Relaxed point defects in CaNaPd2Si (C2)

Each is one defect in a periodic cell, named by the atoms that it adds and removes. Nearby atoms may have rearranged, and its site needn't be the most stable one. Unless it was free, the lattice is the bulk crystal's, which may come from another functional.

One Ca vacancy (Ca11Na12Pd24Si12), relaxed in LDA:
59
Lattice="9.5222 0 -0.032 4.7611 8.3506 -0.016 -0.2751 0 14.7102" pbc="T T T"
Si 9.493 1.763 -0.022
Si 4.758 4.527 -0.009
Na 6.339 1.496 0.557
Na 11.098 4.226 0.643
Na 6.293 7.053 0.651
Pd 10.985 6.92 1.693
Pd 1.44 1.378 1.804
Pd 6.25 4.196 1.772
Pd 8.62 2.775 1.923
Pd 3.841 5.506 1.936
Pd 8.601 8.317 1.871
Ca 4.06 2.647 2.909
Ca 8.442 0.091 3.009
Ca 8.714 5.723 3.025
Si 2.286 0.201 3.65
Si 11.794 5.81 3.618
Si 7.117 3.132 3.683
Ca 10.279 2.812 4.421
Ca 5.417 5.568 4.443
Pd 5.541 2.776 5.401
Pd 10.349 5.466 5.426
Pd 5.525 8.313 5.394
Pd 3.168 1.39 5.484
Pd 12.69 6.876 5.532
Pd 7.92 4.18 5.604
Na 7.705 1.364 6.572
Na 7.94 7.094 6.595
Na 3.078 4.229 6.718
Si 4.601 1.763 7.311
Si 4.629 7.317 7.328
Si 9.41 4.531 7.361
Na 1.426 1.499 7.924
Na 10.947 7.07 7.9
Na 6.19 4.269 7.955
Pd 6.091 1.399 9.096
Pd 10.883 4.203 9.144
Pd 6.116 6.974 9.098
Pd 13.243 8.322 9.216
Pd 3.722 2.753 9.272
Pd 8.488 5.552 9.259
Ca 3.789 0.008 10.209
Ca 8.547 2.786 10.179
Ca 3.787 5.585 10.226
Si 6.934 0.238 10.982
Si 2.178 2.989 11.035
Si 6.914 5.793 10.993
Ca 0.563 0.013 11.799
Ca 5.331 2.794 11.8
Ca 10.078 5.565 11.799
Pd 10.152 8.317 12.721
Pd 10.145 2.749 12.752
Pd 5.388 5.536 12.769
Pd 7.774 1.396 12.87
Pd 3.009 4.18 12.906
Pd 7.761 6.973 12.865
Na 12.45 7.05 14.046
Na 2.897 1.483 14.08
Na 7.694 4.295 14.083
Si 9.228 7.341 14.65
